Relaxed structures from a DFT study of these cases:
- the reaction Hf* + F* + H(Me2amd)(g) → Hf(Me2amd)* + HF(g) (Me2amd = N,N'-dimethylacetamidinate) at a top Hf atom (originally bonded to 6 F) on amorphous HfF4
- the reaction Hf(Me2amd)* + 3 F* → Hf vacancy + HfF3(Me2amd)(g) (Me2amd = N,N'-dimethylacetamidinate) at a top Hf atom (originally bonded to 6 F) on amorphous HfF4
- the reaction Hf* + 4 F* → Hf vacancy + HfF4(g) at a top Hf atom (originally bonded to 6 F) on amorphous HfF4
- the reaction Hf* + 4 F* + H(Me2amd)(g) → Hf vacancy + HfF3(Me2amd)(g) + HF(g) (Me2amd = N,N'-dimethylacetamidinate) at a top Hf atom (originally bonded to 6 F) on amorphous HfF4
- a top Hf atom (originally bonded to 6 F) carrying 1 Me2amd (the surface has 1 F fewer; Me2amd = N,N'-dimethylacetamidinate) on amorphous HfF4

They can include metastable forms and reference structures, such as a clean host or a free molecule. Learned potentials proposed many of the starting structures, and made any amorphous part.

A slab (C4F83H9Hf21N2), relaxed in r2SCAN+rVV10 with the first 41 atoms held:
119
Lattice="11.8 0 0 0 11.8 0 0 0 30" pbc="T T F"
F 5.717 9.584 6
F 1.492 7.548 6.907
F 9.397 2.659 7.144
F 1.214 11.111 7.293
F 5.964 4.958 7.647
F 2.848 3.16 7.697
F 9.274 11.02 7.718
F 5.382 11.571 7.737
F 3.58 6.214 7.822
F 3.494 8.928 7.803
Hf 5.394 9.531 7.841
F 5.854 7.575 8.051
F 11.416 1.073 8.326
F 5.754 2.096 8.572
F 0.294 3.442 8.555
F 7.288 9.639 8.612
F 8.407 6.707 8.658
Hf 2.073 7.484 8.687
Hf 10.201 2.698 8.822
F 10.072 4.825 8.817
F 11.653 7.276 8.796
F 3.118 0.094 8.944
F 1.584 5.478 9.087
Hf 5.205 5.897 9.073
Hf 1.021 11.507 9.11
F 1.482 9.423 9.271
Hf 2.189 3.504 9.42
Hf 8.826 10.73 9.517
Hf 5.036 0.693 9.615
F 9.318 0.978 9.594
F 9.474 8.8 9.646
Hf 9.971 6.732 9.745
F 4.931 10.3 9.732
F 11.016 10.793 9.744
F 8.427 3.249 9.844
F 3.878 7.447 9.807
F 1.375 1.622 9.867
F 7.02 11.754 9.894
F 3.743 4.77 10.005
F 3.712 2.307 10.123
F 6.196 4.356 10.172
F 6.26 6.842 10.559
F 10.86 2.76 10.868
F 1.647 7.355 10.861
F 10.905 5.317 10.983
F 1.718 11.214 11.125
F 6.018 1.926 11.17
F 1.311 3.779 11.307
F 8.674 6.633 11.336
F 11.066 7.751 11.263
F 4.152 0.232 11.478
Hf 7.344 3.401 11.538
F 7.402 8.892 11.583
F 9.018 11.041 11.593
F 8.397 1.645 12.024
F 11.288 0.382 12.106
F 9.141 4.077 12.212
F 6.859 5.163 12.396
Hf 11.346 3.992 12.471
Hf 6.991 7.262 12.524
F 2.304 9.226 12.496
Hf 0.795 7.767 12.649
F 4.955 7.151 12.695
F 0.677 5.709 12.754
F 11.559 9.565 12.824
Hf 2.875 11.149 12.783
F 4.636 10.09 12.874
F 2.384 1.374 13.021
Hf 9.678 0.485 13.107
F 4.164 4.453 13.293
F 10.526 2.371 13.439
F 6.78 2.946 13.504
F 2.518 6.929 13.571
F 10.906 7.322 13.713
F 4.608 1.474 13.812
F 1.124 3.388 13.755
F 8.467 6.898 13.903
F 6.683 8.783 13.985
F 9.47 10.443 14.021
F 1.259 11.101 14.033
F 6.555 11.527 13.971
F 10.546 4.867 14.121
Hf 3.083 2.897 14.304
F 6.136 6.19 14.528
F 8.365 1.232 14.627
Hf 4.162 6.257 14.55
F 0.996 8.586 14.674
F 10.915 0.288 14.791
F 3.555 10.984 14.785
F 4.235 8.373 14.887
Hf 5.398 10.064 14.896
Hf 11.409 10.066 14.908
Hf 6.363 1.639 15.032
F 2.803 4.73 15.199
F 4.91 3.105 15.441
Hf 9.955 6.483 15.4
H 9.952 2.896 15.739
F 10.187 8.635 15.706
F 2.506 1.959 15.815
F 5.488 0.118 16.054
F 11.663 6.373 16.218
N 9.242 4.733 16.417
F 4.285 6.344 16.432
F 6.098 9.461 16.542
F 0.212 10.463 16.644
F 7.041 2.271 16.675
C 9.846 3.438 16.675
H 10.846 3.554 17.108
N 8.628 6.75 17.061
H 9.238 2.833 17.346
C 8.71 5.463 17.401
H 8.282 8.739 17.52
C 8.114 7.761 17.962
H 7.037 7.651 18.109
H 7.808 3.955 18.587
C 8.322 4.906 18.727
H 8.617 7.733 18.933
H 9.217 4.714 19.325
H 7.678 5.591 19.272

A slab (C4F83H9Hf21N2), relaxed in r2SCAN+rVV10 with the first 41 atoms held:
119
Lattice="11.8 0 0 0 11.8 0 0 0 30" pbc="T T F"
F 5.717 9.584 6
F 1.492 7.548 6.907
F 9.397 2.659 7.144
F 1.214 11.111 7.293
F 5.964 4.958 7.647
F 2.848 3.16 7.697
F 9.274 11.02 7.718
F 5.382 11.571 7.737
F 3.58 6.214 7.822
F 3.494 8.928 7.803
Hf 5.394 9.531 7.841
F 5.854 7.575 8.051
F 11.416 1.073 8.326
F 5.754 2.096 8.572
F 0.294 3.442 8.555
F 7.288 9.639 8.612
F 8.407 6.707 8.658
Hf 2.073 7.484 8.687
Hf 10.201 2.698 8.822
F 10.072 4.825 8.817
F 11.653 7.276 8.796
F 3.118 0.094 8.944
F 1.584 5.478 9.087
Hf 5.205 5.897 9.073
Hf 1.021 11.507 9.11
F 1.482 9.423 9.271
Hf 2.189 3.504 9.42
Hf 8.826 10.73 9.517
Hf 5.036 0.693 9.615
F 9.318 0.978 9.594
F 9.474 8.8 9.646
Hf 9.971 6.732 9.745
F 4.931 10.3 9.732
F 11.016 10.793 9.744
F 8.427 3.249 9.844
F 3.878 7.447 9.807
F 1.375 1.622 9.867
F 7.02 11.754 9.894
F 3.743 4.77 10.005
F 3.712 2.307 10.123
F 6.196 4.356 10.172
F 6.262 6.844 10.556
F 10.857 2.76 10.87
F 1.649 7.352 10.858
F 10.903 5.317 10.984
F 1.717 11.215 11.124
F 6.017 1.925 11.171
F 1.307 3.779 11.306
F 8.674 6.634 11.336
F 11.068 7.752 11.262
F 4.152 0.233 11.477
Hf 7.343 3.401 11.538
F 7.403 8.894 11.58
F 9.018 11.045 11.593
F 8.396 1.645 12.027
F 11.287 0.383 12.114
F 9.139 4.077 12.214
F 6.86 5.163 12.394
Hf 11.342 3.993 12.474
Hf 6.991 7.263 12.52
F 2.307 9.227 12.492
Hf 0.798 7.766 12.646
F 4.955 7.152 12.689
F 0.675 5.709 12.755
F 11.565 9.566 12.82
Hf 2.876 11.149 12.781
F 4.637 10.09 12.871
F 2.381 1.375 13.015
Hf 9.676 0.486 13.113
F 4.165 4.45 13.288
F 10.523 2.372 13.446
F 6.776 2.944 13.504
F 2.522 6.925 13.564
F 10.908 7.327 13.71
F 4.601 1.467 13.813
F 1.121 3.389 13.755
F 8.469 6.907 13.899
F 6.681 8.783 13.98
F 9.473 10.442 14.018
F 1.258 11.107 14.028
F 6.555 11.524 13.97
F 10.541 4.871 14.124
Hf 3.079 2.897 14.301
F 6.141 6.192 14.519
Hf 4.166 6.254 14.545
F 8.361 1.233 14.632
F 1.005 8.583 14.666
F 10.913 0.284 14.801
F 3.549 10.975 14.782
F 4.233 8.368 14.888
Hf 5.395 10.061 14.893
Hf 11.418 10.066 14.901
Hf 6.355 1.633 15.03
F 2.802 4.732 15.192
F 4.905 3.103 15.436
Hf 9.953 6.497 15.399
F 10.192 8.643 15.703
F 2.496 1.965 15.813
H 9.958 2.951 15.751
F 5.477 0.112 16.049
F 11.659 6.368 16.219
N 9.206 4.769 16.422
F 4.298 6.333 16.426
F 6.109 9.461 16.535
F 0.242 10.432 16.637
F 7.016 2.247 16.686
C 9.793 3.468 16.692
N 8.638 6.8 17.066
H 10.763 3.572 17.192
H 9.139 2.853 17.308
C 8.696 5.513 17.408
H 8.374 8.8 17.53
C 8.172 7.829 17.972
H 7.094 7.76 18.129
H 7.756 4.031 18.594
C 8.307 4.961 18.736
H 8.682 7.78 18.938
H 9.203 4.729 19.317
H 7.698 5.663 19.298

A slab (C4F83H9Hf21N2), relaxed in r2SCAN+rVV10 with the first 41 atoms held:
119
Lattice="11.8 0 0 0 11.8 0 0 0 30" pbc="T T F"
F 5.717 9.584 6
F 1.492 7.548 6.907
F 9.397 2.659 7.144
F 1.214 11.111 7.293
F 5.964 4.958 7.647
F 2.848 3.16 7.697
F 9.274 11.02 7.718
F 5.382 11.571 7.737
F 3.58 6.214 7.822
F 3.494 8.928 7.803
Hf 5.394 9.531 7.841
F 5.854 7.575 8.051
F 11.416 1.073 8.326
F 5.754 2.096 8.572
F 0.294 3.442 8.555
F 7.288 9.639 8.612
F 8.407 6.707 8.658
Hf 2.073 7.484 8.687
Hf 10.201 2.698 8.822
F 10.072 4.825 8.817
F 11.653 7.276 8.796
F 3.118 0.094 8.944
F 1.584 5.478 9.087
Hf 5.205 5.897 9.073
Hf 1.021 11.507 9.11
F 1.482 9.423 9.271
Hf 2.189 3.504 9.42
Hf 8.826 10.73 9.517
Hf 5.036 0.693 9.615
F 9.318 0.978 9.594
F 9.474 8.8 9.646
Hf 9.971 6.732 9.745
F 4.931 10.3 9.732
F 11.016 10.793 9.744
F 8.427 3.249 9.844
F 3.878 7.447 9.807
F 1.375 1.622 9.867
F 7.02 11.754 9.894
F 3.743 4.77 10.005
F 3.712 2.307 10.123
F 6.196 4.356 10.172
F 6.241 6.849 10.573
F 10.835 2.777 10.883
F 1.659 7.348 10.857
F 10.869 5.325 10.994
F 6.01 1.913 11.137
F 1.752 11.197 11.119
F 1.269 3.812 11.296
F 8.676 6.631 11.339
F 11.08 7.753 11.26
F 4.191 0.21 11.457
F 7.4 8.919 11.547
Hf 7.32 3.388 11.556
F 9.017 11.048 11.59
F 8.39 1.646 12.008
F 11.283 0.423 12.096
F 9.108 4.078 12.23
Hf 11.302 4.012 12.494
F 6.863 5.142 12.458
Hf 7.026 7.277 12.474
F 2.359 9.228 12.484
Hf 0.83 7.777 12.644
F 2.344 1.421 12.818
F 0.624 5.726 12.782
F 11.641 9.599 12.787
Hf 2.924 11.162 12.776
F 5.066 6.945 12.874
F 4.687 10.084 12.873
Hf 9.675 0.499 13.102
F 4.031 4.303 13.291
F 10.464 2.399 13.468
F 6.615 2.773 13.457
F 2.531 6.859 13.537
F 10.888 7.409 13.696
F 4.431 1.123 13.844
F 1.057 3.351 13.751
F 8.404 6.9 13.918
F 1.256 11.248 13.944
F 6.648 8.68 13.981
F 9.549 10.441 13.982
F 10.49 4.927 14.14
F 6.57 11.348 14.066
Hf 2.988 2.75 14.265
F 8.294 1.171 14.588
F 1.061 8.622 14.638
Hf 4.071 6.079 14.665
F 10.901 0.341 14.8
F 3.384 10.626 14.777
F 5.944 5.687 14.896
F 4.237 8.181 14.919
Hf 5.303 9.897 14.93
Hf 11.509 10.154 14.865
Hf 6.268 1.407 15.016
H 9.057 3.336 15.296
F 2.751 4.533 15.268
F 4.828 2.856 15.401
Hf 9.987 6.633 15.413
F 2.353 1.745 15.713
H 7.364 3.736 15.681
F 10.328 8.744 15.717
C 8.402 3.768 16.046
F 5.222 11.712 15.987
F 11.668 6.321 16.219
N 8.789 5.122 16.268
F 3.925 6.319 16.54
F 6.093 9.304 16.544
F 0.391 10.544 16.571
F 6.848 1.625 16.792
H 8.469 3.166 16.951
N 8.73 7.147 17.086
C 8.199 5.929 17.154
H 8.754 9.141 17.655
H 6.184 6.074 17.772
H 6.893 4.472 18.027
C 7.092 5.539 18.066
C 8.433 8.181 18.051
H 7.366 8.247 18.261
H 8.973 8.004 18.987
H 7.326 5.83 19.091
